Relaxed surfaces of LuTaO4 (P2/c)

Miller indices refer to the conventional cell with roughly a = 5.0 Å, b = 5.4 Å, c = 5.2 Å, beta = 95.6°. A slab's termination, or an adsorbate's site, needn't be the most stable one. Unless it was free, the lattice is the bulk crystal's, which may come from another functional.

A (010) slab with OH added as an adsorbate (HLu4O17Ta4, net moment 1 μB), relaxed in r2SCAN with the first 15 atoms held:
26
Lattice="5.0541 0 0 -0.5505 5.2032 0 0 0 25.1903" pbc="T T F"
O 1.114 2.802 6.368
O 3.114 5.003 6.368
Lu -0.138 1.301 7.313
Ta 2.114 3.902 7.448
O 3.455 2.634 8.185
O 0.774 5.17 8.185
O 3.703 0.011 9.032
O 1.075 2.591 9.032
Ta 2.389 1.301 9.699
Lu -0.413 3.902 10.077
O 1.206 0.467 10.868
O 3.573 2.135 10.868
O 0.931 3.068 11.823
O 3.297 4.736 11.823
Lu -0.138 1.301 12.614
Ta 2.116 3.908 12.991
O 1.373 0.017 13.664
O 3.429 2.625 13.662
O 3.772 0.071 14.436
O 1.062 2.586 14.553
Ta 2.417 1.305 15.199
Lu 4.626 3.962 15.447
O 1.562 0.129 16.337
O 3.461 2.321 16.329
H 2.526 4.596 17.301
O 3.487 4.394 17.379

A (010) slab with OH added as an adsorbate (HLu4O17Ta4, net moment 1 μB), relaxed in r2SCAN with the first 15 atoms held:
26
Lattice="5.0541 0 0 -0.5505 5.2032 0 0 0 25.1903" pbc="T T F"
O 1.114 2.802 6.368
O 3.114 5.003 6.368
Lu -0.138 1.301 7.313
Ta 2.114 3.902 7.448
O 3.455 2.634 8.185
O 0.774 5.17 8.185
O 3.703 0.011 9.032
O 1.075 2.591 9.032
Ta 2.389 1.301 9.699
Lu -0.413 3.902 10.077
O 1.206 0.467 10.868
O 3.573 2.135 10.868
O 0.931 3.068 11.823
O 3.297 4.736 11.823
Lu -0.138 1.301 12.614
Ta 2.121 3.9 12.996
O 1.373 0.026 13.658
O 3.439 2.614 13.66
O 3.737 0.026 14.468
O 1.084 2.612 14.549
Ta 2.387 1.277 15.206
Lu 4.622 3.936 15.44
O 1.404 0.236 16.322
O 3.516 2.247 16.333
O 3.513 4.154 17.405
H 3.825 3.624 18.152

A (010) slab with OH added as an adsorbate (HLu4O17Ta4, net moment 1 μB), relaxed in r2SCAN with the first 15 atoms held:
26
Lattice="5.0541 0 0 -0.5505 5.2032 0 0 0 25.1903" pbc="T T F"
O 1.114 2.802 6.368
O 3.114 5.003 6.368
Lu -0.138 1.301 7.313
Ta 2.114 3.902 7.448
O 3.455 2.634 8.185
O 0.774 5.17 8.185
O 3.703 0.011 9.032
O 1.075 2.591 9.032
Ta 2.389 1.301 9.699
Lu -0.413 3.902 10.077
O 1.206 0.467 10.868
O 3.573 2.135 10.868
O 0.931 3.068 11.823
O 3.297 4.736 11.823
Lu -0.138 1.301 12.614
Ta 2.091 3.935 13.001
O 1.374 0.029 13.715
O 3.445 2.684 13.725
O 3.8 0.182 14.307
O 1.103 2.681 14.547
Ta 2.498 1.38 15.247
Lu 4.59 4.031 15.36
O 0.921 0.715 16.306
O 3.501 2.418 16.348
O 2.266 4.894 16.502
H 2.168 5.085 17.442
